Relaxed crystal structures

Ba4InO (Cmcm), relaxed in optB86b-vdW:
{"group": "Cmcm", "cell": {"a": 5.547, "b": 20.159, "c": 7.72}, "sites": [["Ba", "4a", 0, 0, 0], ["Ba", "4c", 0, 0.4147, 0.25], ["Ba", "8f", 0, 0.1836, 0.0024], ["In", "4c", 0, 0.6041, 0.25], ["O", "4c", 0, 0.9056, 0.25]]}

Mg5In (Cmcm), relaxed in optB86b-vdW:
{"group": "Cmcm", "cell": {"a": 3.244, "b": 16.358, "c": 10.329}, "sites": [["Mg", "4a", 0, 0, 0], ["In", "4c", 0, 0.1114, 0.25], ["Mg", "4c", 0, 0.4458, 0.25], ["Mg", "4c", 0, 0.7793, 0.25], ["Mg", "8f", 0, 0.3341, -0.0002]]}

MgAl5 (Cmcm), relaxed in optB86b-vdW:
{"group": "Cmcm", "cell": {"a": 2.871, "b": 15.193, "c": 9.566}, "sites": [["Al", "4a", 0, 0, 0], ["Mg", "4c", 0, 0.1128, 0.25], ["Al", "4c", 0, 0.4415, 0.25], ["Al", "4c", 0, 0.7811, 0.25], ["Al", "8f", 0, 0.3325, 0.005]]}

CuAl5 (Cmcm), relaxed in optB86b-vdW:
{"group": "Cmcm", "cell": {"a": 2.838, "b": 14.322, "c": 9.128}, "sites": [["Al", "4a", 0, 0, 0], ["Cu", "4c", 0, 0.1123, 0.25], ["Al", "4c", 0, 0.452, 0.25], ["Al", "4c", 0, 0.7775, 0.25], ["Al", "8f", 0, 0.3357, -0.0097]]}

CuAl5 (Cmcm), relaxed in r2SCAN+rVV10:
{"group": "Cmcm", "cell": {"a": 2.808, "b": 14.202, "c": 9.003}, "sites": [["Al", "4a", 0, 0, 0], ["Cu", "4c", 0, 0.1123, 0.25], ["Al", "4c", 0, 0.4522, 0.25], ["Al", "4c", 0, 0.7774, 0.25], ["Al", "8f", 0, 0.3358, -0.0089]]}

LiAl5 (Cmcm), relaxed in optB86b-vdW:
{"group": "Cmcm", "cell": {"a": 2.873, "b": 14.608, "c": 9.427}, "sites": [["Al", "4a", 0, 0, 0], ["Li", "4c", 0, 0.1078, 0.25], ["Al", "4c", 0, 0.4396, 0.25], ["Al", "4c", 0, 0.7748, 0.25], ["Al", "8f", 0, 0.3336, -0.0044]]}

MgGaAl4 (Cmcm), relaxed in optB86b-vdW:
{"group": "Cmcm", "cell": {"a": 2.921, "b": 14.887, "c": 9.673}, "sites": [["Al", "4a", 0, 0, 0], ["Ga", "4c", 0, 0.1143, 0.25], ["Mg", "4c", 0, 0.4469, 0.25], ["Al", "4c", 0, 0.7742, 0.25], ["Al", "8f", 0, 0.3325, 0.0035]]}

AgGaAl4 (Cmcm), relaxed in optB86b-vdW:
{"group": "Cmcm", "cell": {"a": 2.9, "b": 14.997, "c": 9.233}, "sites": [["Al", "4a", 0, 0, 0], ["Ga", "4c", 0, 0.1145, 0.25], ["Ag", "4c", 0, 0.4444, 0.25], ["Al", "4c", 0, 0.7822, 0.25], ["Al", "8f", 0, 0.3316, -0.0017]]}

Zn2GaAl3 (Cmcm), relaxed in optB86b-vdW:
{"group": "Cmcm", "cell": {"a": 2.902, "b": 14.586, "c": 9.198}, "sites": [["Zn", "4a", 0, 0, 0], ["Al", "4c", 0, 0.1097, 0.25], ["Ga", "4c", 0, 0.4438, 0.25], ["Zn", "4c", 0, 0.7733, 0.25], ["Al", "8f", 0, 0.3337, 0.003]]}

ZnAl2 (Cmcm), relaxed in optB86b-vdW:
{"group": "Cmcm", "cell": {"a": 2.866, "b": 14.468, "c": 9.32}, "sites": [["Zn", "4a", 0, 0, 0], ["Al", "4c", 0, 0.1121, 0.25], ["Al", "4c", 0, 0.4448, 0.25], ["Zn", "4c", 0, 0.7788, 0.25], ["Al", "8f", 0, 0.3337, 0.0011]]}

Zn2GaAl3 (P63/mmc), relaxed in optB86b-vdW:
{"group": "P6_3/mmc", "cell": {"a": 2.845, "c": 27.657}, "sites": [["Zn", "4f", "1/3", "2/3", 0.0803], ["Ga", "2b", 0, 0, 0.25], ["Al", "2a", 0, 0, 0], ["Al", "4f", "1/3", "2/3", 0.6614]]}

Zn2GaAl3 (P-3m1), relaxed in optB86b-vdW:
{"group": "P-3m1", "cell": {"a": 2.854, "c": 13.758}, "sites": [["Al", "1a", 0, 0, 0], ["Zn", "2d", "1/3", "2/3", 0.1609], ["Al", "2d", "1/3", "2/3", 0.6764], ["Ga", "1b", 0, 0, 0.5]]}
